Relaxed surfaces of FePt2Cu (I4/mmm)

Miller indices refer to the conventional cell with roughly a = 3.9 Å, c = 7.1 Å. A slab's termination, or an adsorbate's site, needn't be the most stable one. Unless it was free, the lattice is the bulk crystal's, which may come from another functional.

A (112) slab (5 Cu, 5 Fe and 10 Pt atoms, net moment 20.6 μB), relaxed in r2SCAN:
20
Lattice="4.5017 0 0 0 5.5616 0 0 0 22.9673" pbc="T T F"
Cu 1.741 0 7.051
Pt 4.022 1.371 7.147
Pt 4.022 4.19 7.147
Fe 1.734 2.781 7.172
Fe 4.487 0 9.284
Pt 2.219 1.386 9.3
Cu 4.472 2.781 9.301
Pt 2.219 4.176 9.3
Cu 2.784 0 11.484
Pt 0.533 1.389 11.484
Fe 2.784 2.781 11.484
Pt 0.533 4.172 11.484
Fe 1.081 0 13.683
Pt 3.349 1.386 13.667
Cu 1.096 2.781 13.666
Pt 3.349 4.176 13.667
Pt 1.546 1.371 15.82
Fe 3.834 2.781 15.795
Pt 1.546 4.19 15.82
Cu 3.827 0 15.916

A (213) slab (16 Cu, 16 Fe and 32 Pt atoms, net moment 66.4 μB), relaxed in r2SCAN:
64
Lattice="8.7937 0 0 -1.7587 8.83 0 0 0 25.5019" pbc="T T F"
Fe -1.615 8.822 7.37
Pt 0.968 2.383 7.614
Pt 0.097 6.928 7.606
Cu 2.728 0.518 7.791
Cu 1.797 4.94 7.797
Pt 3.52 2.954 8.205
Pt 2.674 7.366 8.199
Fe 4.364 5.461 8.547
Fe 5.252 1.039 8.6
Pt 5.276 7.927 8.818
Pt 6.128 3.487 8.883
Cu 6.965 5.976 9.044
Cu 7.846 1.58 9.128
Pt -0.065 4.076 9.49
Pt -0.895 8.424 9.687
Fe 0.901 6.493 9.948
Fe 1.739 2.102 9.962
Pt 3.509 0.171 10.323
Pt 2.628 4.584 10.283
Cu 4.395 2.644 10.646
Cu 3.527 7.065 10.636
Pt 6.164 0.695 11.003
Pt 5.284 5.144 10.954
Fe 7.05 3.169 11.299
Fe 6.143 7.574 11.369
Pt -0.008 1.208 11.712
Pt -0.887 5.647 11.653
Cu 0.858 3.687 12
Cu 0.007 8.096 12.107
Pt 2.629 1.738 12.411
Pt 1.762 6.143 12.402
Fe 3.52 4.205 12.731
Fe 2.636 8.617 12.771
Pt 5.285 2.254 13.091
Pt 4.394 6.679 13.099
Cu 6.148 4.727 13.395
Cu 7.056 0.305 13.502
Pt 7.922 2.784 13.79
Pt 7.042 7.175 13.848
Fe 0.013 5.248 14.133
Fe 0.864 0.824 14.203
Pt 1.75 3.297 14.499
Pt 0.871 7.678 14.548
Cu 3.519 1.348 14.855
Cu 2.628 5.757 14.866
Pt 4.405 3.821 15.179
Pt 3.528 8.238 15.219
Fe 6.175 1.89 15.54
Fe 5.254 6.329 15.553
Pt 7.05 4.398 15.815
Pt 6.22 8.746 16.012
Cu 0.068 2.412 16.373
Cu -0.81 6.846 16.458
Pt 1.787 0.506 16.619
Pt 0.88 4.896 16.684
Fe 2.662 2.953 16.902
Fe 1.791 7.362 16.955
Pt 4.395 1.038 17.297
Pt 3.482 5.456 17.303
Cu 5.187 3.474 17.711
Cu 4.358 7.882 17.704
Pt 6.946 1.609 17.888
Pt 6.058 5.894 17.896
Fe 7.77 4 18.132

A (114) slab (14 Cu, 14 Fe and 28 Pt atoms, net moment 57.6 μB), relaxed in r2SCAN:
56
Lattice="5.5616 0 0 0 13.1855 0 0 0 24.6727" pbc="T T F"
Cu 0 2.057 7.267
Fe 0 8.753 7.395
Pt 1.385 4.1 7.972
Pt 4.176 4.1 7.972
Pt 1.435 10.722 7.961
Pt 4.126 10.722 7.961
Cu 0 6.211 8.452
Cu 2.781 12.828 8.483
Fe 0 12.749 8.625
Fe 2.781 6.094 8.677
Pt 1.409 1.658 9.327
Pt 4.152 1.658 9.327
Pt 1.421 8.22 9.333
Pt 4.14 8.22 9.333
Fe 0 3.805 10.086
Cu 2.781 3.773 10.121
Cu 0 10.348 10.101
Fe 2.781 10.362 10.116
Pt 1.397 12.507 10.821
Pt 4.165 12.507 10.821
Pt 1.382 5.925 10.867
Pt 4.18 5.925 10.867
Cu 0 1.454 11.557
Fe 2.781 1.456 11.565
Fe 0 8.043 11.623
Cu 2.781 8.047 11.605
Pt 1.385 3.58 12.336
Pt 4.177 3.58 12.336
Pt 1.386 10.172 12.336
Pt 4.175 10.172 12.336
Fe 0 12.302 13.049
Cu 0 5.705 13.116
Fe 2.781 5.703 13.108
Cu 2.781 12.298 13.068
Pt 1.382 1.234 13.806
Pt 4.18 1.234 13.806
Pt 1.397 7.837 13.852
Pt 4.165 7.837 13.852
Fe 0 3.354 14.587
Cu 2.781 3.386 14.551
Cu 0 9.996 14.572
Fe 2.781 9.982 14.557
Pt 1.409 5.501 15.345
Pt 4.152 5.501 15.345
Pt 1.421 12.125 15.34
Pt 4.14 12.125 15.34
Fe 2.781 1.065 15.996
Fe 0 7.595 16.048
Cu 0 0.948 16.221
Cu 2.781 7.516 16.19
Pt 1.385 3.059 16.701
Pt 4.176 3.059 16.701
Pt 1.435 9.622 16.712
Pt 4.126 9.622 16.712
Fe 0 11.592 17.278
Cu 0 5.102 17.406

A (110) slab (8 Cu, 8 Fe and 16 Pt atoms, net moment 33.2 μB), relaxed in r2SCAN:
32
Lattice="5.5616 0 0 0 7.0804 0 0 0 25.3432" pbc="T T F"
Cu 0 3.54 7.252
Fe 2.781 3.54 7.37
Pt 1.375 1.781 8.501
Pt 4.186 1.781 8.501
Pt 1.375 5.299 8.501
Pt 4.186 5.299 8.501
Cu 0 0 9.811
Fe 2.781 0 9.815
Fe 0 3.54 9.885
Cu 2.781 3.54 9.936
Pt 1.389 1.722 11.291
Pt 4.173 1.722 11.291
Pt 1.389 5.358 11.291
Pt 4.173 5.358 11.291
Cu 0 3.54 12.625
Fe 2.781 3.54 12.645
Fe 0 0 12.698
Cu 2.781 0 12.718
Pt 1.392 1.818 14.052
Pt 4.17 1.818 14.052
Pt 1.392 5.263 14.052
Pt 4.17 5.263 14.052
Cu 0 0 15.408
Fe 2.781 0 15.458
Fe 0 3.54 15.528
Cu 2.781 3.54 15.533
Pt 1.405 1.759 16.842
Pt 4.156 1.759 16.842
Pt 1.405 5.321 16.842
Pt 4.156 5.321 16.842
Fe 0 0 17.973
Cu 2.781 0 18.091
